Relaxed structures from a DFT study of an adlayer of dmpd on Ru(10-15)

They can include metastable forms and reference structures, such as a clean host or a free molecule. Learned potentials proposed many of the starting structures, and made any amorphous part.

A slab (C35H55Ru100), relaxed in rev-vdW-DF2 with the first 50 atoms held:
190
Lattice="14.2115 0 0 -6.4626 11.9131 0 0 0 25" pbc="T T F"
Ru 7.378 0.919 6
Ru 6.086 3.301 6
Ru 4.793 5.684 6
Ru 3.501 8.067 6
Ru 2.208 10.449 6
Ru 0.273 0.148 6.134
Ru -1.02 2.53 6.134
Ru -2.312 4.913 6.134
Ru -3.605 7.296 6.134
Ru -4.897 9.678 6.134
Ru 4.793 1.058 6.803
Ru 3.501 3.441 6.803
Ru 2.208 5.824 6.803
Ru 0.916 8.206 6.803
Ru -0.377 10.589 6.803
Ru 11.899 0.287 6.937
Ru 10.607 2.67 6.937
Ru 9.314 5.053 6.937
Ru 8.022 7.435 6.937
Ru 6.729 9.818 6.937
Ru 2.208 1.198 7.607
Ru 0.916 3.581 7.607
Ru -0.377 5.963 7.607
Ru -1.669 8.346 7.607
Ru -2.962 10.729 7.607
Ru 9.314 0.427 7.741
Ru 8.022 2.81 7.741
Ru 6.729 5.192 7.741
Ru 5.437 7.575 7.741
Ru 4.144 9.957 7.741
Ru -0.377 1.338 8.411
Ru -1.669 3.72 8.411
Ru -2.962 6.103 8.411
Ru -4.254 8.485 8.411
Ru -5.547 10.868 8.411
Ru 6.729 0.567 8.544
Ru 5.437 2.949 8.544
Ru 4.144 5.332 8.544
Ru 2.852 7.714 8.544
Ru 1.559 10.097 8.544
Ru 11.25 1.477 9.214
Ru 9.957 3.86 9.214
Ru 8.665 6.242 9.214
Ru 7.372 8.625 9.214
Ru 6.08 11.008 9.214
Ru 4.144 0.706 9.348
Ru 2.852 3.089 9.348
Ru 1.559 5.471 9.348
Ru 0.267 7.854 9.348
Ru -1.026 10.237 9.348
Ru 8.665 1.628 10.028
Ru 7.362 4.009 10.021
Ru 6.092 6.388 10.025
Ru 4.801 8.766 10.022
Ru 3.509 11.15 10.023
Ru 1.56 0.842 10.116
Ru 0.27 3.222 10.108
Ru -1.007 5.612 10.125
Ru -2.303 7.999 10.112
Ru -3.596 10.379 10.12
Ru 6.073 1.746 10.772
Ru 4.785 4.127 10.774
Ru 3.491 6.531 10.786
Ru 2.2 8.914 10.788
Ru 0.905 11.286 10.781
Ru 13.174 0.982 10.925
Ru 11.855 3.368 10.948
Ru 7.994 10.502 10.948
Ru 10.579 5.756 10.959
Ru 9.314 8.091 10.972
Ru 3.466 1.862 11.619
Ru 2.172 4.257 11.611
Ru 0.902 6.652 11.633
Ru -0.382 9.037 11.63
Ru 10.587 1.105 11.714
Ru 5.403 10.666 11.722
Ru -1.684 11.409 11.651
Ru 9.27 3.475 11.762
Ru 7.984 5.893 11.78
Ru 6.659 8.266 11.79
Ru 0.892 2.028 12.305
Ru -0.385 4.396 12.308
Ru -1.652 6.769 12.31
Ru -4.29 11.553 12.318
Ru -2.979 9.177 12.362
Ru 7.924 1.23 12.47
Ru 5.368 6.013 12.527
Ru 4.052 8.385 12.476
Ru 2.805 10.784 12.5
Ru 6.615 3.572 12.604
Ru 12.591 2.221 13.15
Ru 11.374 4.6 13.125
Ru 8.705 9.354 13.109
Ru 4.043 3.733 13.24
Ru 2.837 6.132 13.249
Ru 10.147 7.013 13.246
Ru 7.456 11.758 13.164
Ru 5.328 1.359 13.308
Ru 1.574 8.511 13.303
Ru 0.307 10.948 13.355
H 8.328 6.165 13.628
H 9.441 4.062 13.691
C 8.42 3.482 13.893
C 7.219 5.675 13.93
C 6.596 8.113 13.888
H 5.857 8.809 14.324
C 6.343 6.73 14.4
H 7.595 8.488 14.376
H 8.668 2.601 14.502
C 7.419 4.345 14.518
C -2.546 9.229 14.461
H -1.477 9.484 14.545
H 3.006 11.063 14.471
C 1.951 11.403 14.721
H -0.801 7.199 14.793
H -3.156 10.015 14.922
H 1.765 0.182 14.987
C -1.8 3.481 14.971
C -2.854 7.861 14.957
C -5.525 11.375 14.978
H 8.427 0.505 15.134
C -0.641 1.328 15.147
H 0.269 1.939 15.131
H -0.868 4.002 15.172
C 3.388 4.504 15.151
C 12.332 2.062 15.265
H 11.516 4.06 15.276
H 4.462 4.329 15.341
H 3.2 5.605 15.262
C 1.127 10.407 15.345
C 7.354 11.822 15.31
H 10.781 0.554 15.357
H 5.3 2.691 15.407
C 10.027 7.624 15.428
H 9.406 8.531 15.359
C 1.613 8.994 15.397
H -5.24 10.396 15.381
C 4.93 1.669 15.469
C -1.66 7.097 15.481
H 5.468 10.746 15.538
H 0.83 5.08 15.628
H -1.84 6.029 15.616
H 0.76 8.325 15.632
H 5.728 0.969 15.732
H 10.242 2.209 15.709
H 4.852 7.514 15.722
C 11.065 1.493 15.841
C 5.668 6.778 15.754
C 2.484 3.706 15.92
C 7.131 4.064 15.979
C 6.43 10.886 16.045
H 9.963 4.803 16.086
H 5.258 5.838 16.12
H 6.893 9.894 16.139
C 3.731 1.476 16.212
H 7.481 3.057 16.253
H 6.082 4.135 16.282
H -2.589 11.232 16.343
C 2.687 2.397 16.385
C 1.214 4.371 16.38
C 2.65 8.767 16.445
H 2.402 6.632 16.465
H 6.402 7.129 16.503
H -1.357 7.53 16.458
H -0.693 10.265 16.535
H 3.53 10.717 16.526
H 0.438 3.636 16.627
H 7.674 4.799 16.593
C 9.595 6.855 16.612
C 0.29 10.756 16.557
H 0.147 11.834 16.698
H 11.176 1.306 16.925
C 10.125 5.485 16.935
C 3.501 9.7 16.911
C 3.59 0.178 16.966
H 1.868 2.025 17.009
H 6.225 11.258 17.064
H 11.202 5.497 17.15
C 2.549 7.454 17.168
H 2.568 0.022 17.335
H 1.407 4.946 17.301
H 8.316 8.432 17.278
C 8.708 7.428 17.455
H 0.825 10.387 17.451
H 4.187 9.467 17.729
H 4.268 0.173 17.837
H 9.615 5.069 17.815
H 3.431 7.245 17.79
H 1.659 7.466 17.823
H 8.369 6.918 18.358
